Relaxed crystal structures

Er2RuZn3 (R-3m), relaxed in r2SCAN:
{"group": "R-3m", "cell": {"a": 5.24, "c": 13.322}, "sites": [["Er", "6c", 0, 0, 0.3727], ["Ru", "3a", 0, 0, 0], ["Zn", "9d", 0.5, 0, 0.5]]}

Zr2Zn3Al (Pmm2), relaxed in r2SCAN:
{"group": "Pmm2", "cell": {"a": 3.231, "b": 4.301, "c": 7.438}, "sites": [["Zr", "1a", 0, 0, 0], ["Zr", "1b", 0, 0.5, 0.4963], ["Zn", "1c", 0.5, 0, 0.3308], ["Zn", "1c", 0.5, 0, 0.662], ["Zn", "1d", 0.5, 0.5, 0.1673], ["Al", "1d", 0.5, 0.5, 0.8314]]}

Zr2Zn3Al (R-3m), relaxed in r2SCAN:
{"group": "R-3m", "cell": {"a": 5.191, "c": 12.959}, "sites": [["Zr", "6c", 0, 0, 0.3724], ["Al", "3a", 0, 0, 0], ["Zn", "9d", 0.5, 0, 0.5]]}

Rh2CuZn3 (Cmmm), relaxed in r2SCAN:
{"group": "Cmmm", "cell": {"a": 4.093, "b": 12.336, "c": 3.104}, "sites": [["Rh", "4i", 0, 0.3398, 0], ["Cu", "2a", 0, 0, 0], ["Zn", "2c", 0.5, 0, 0.5], ["Zn", "4j", 0, 0.169, 0.5]]}

NaAu2Zn3 (P6/mmm), relaxed in r2SCAN:
{"group": "P6/mmm", "cell": {"a": 9.524, "c": 4.216}, "sites": [["Na", "1a", 0, 0, 0], ["Na", "2d", "1/3", "2/3", 0.5], ["Au", "6l", 0.1895, 0.379, 0], ["Zn", "3f", 0.5, 0, 0], ["Zn", "6k", 0.2918, 0, 0.5]]}

PrAg2Zn3 (P6/mmm), relaxed in r2SCAN:
{"group": "P6/mmm", "cell": {"a": 5.402, "c": 4.458}, "sites": [["Pr", "1a", 0, 0, 0], ["Ag", "2c", "1/3", "2/3", 0], ["Zn", "3g", 0.5, 0, 0.5]]}
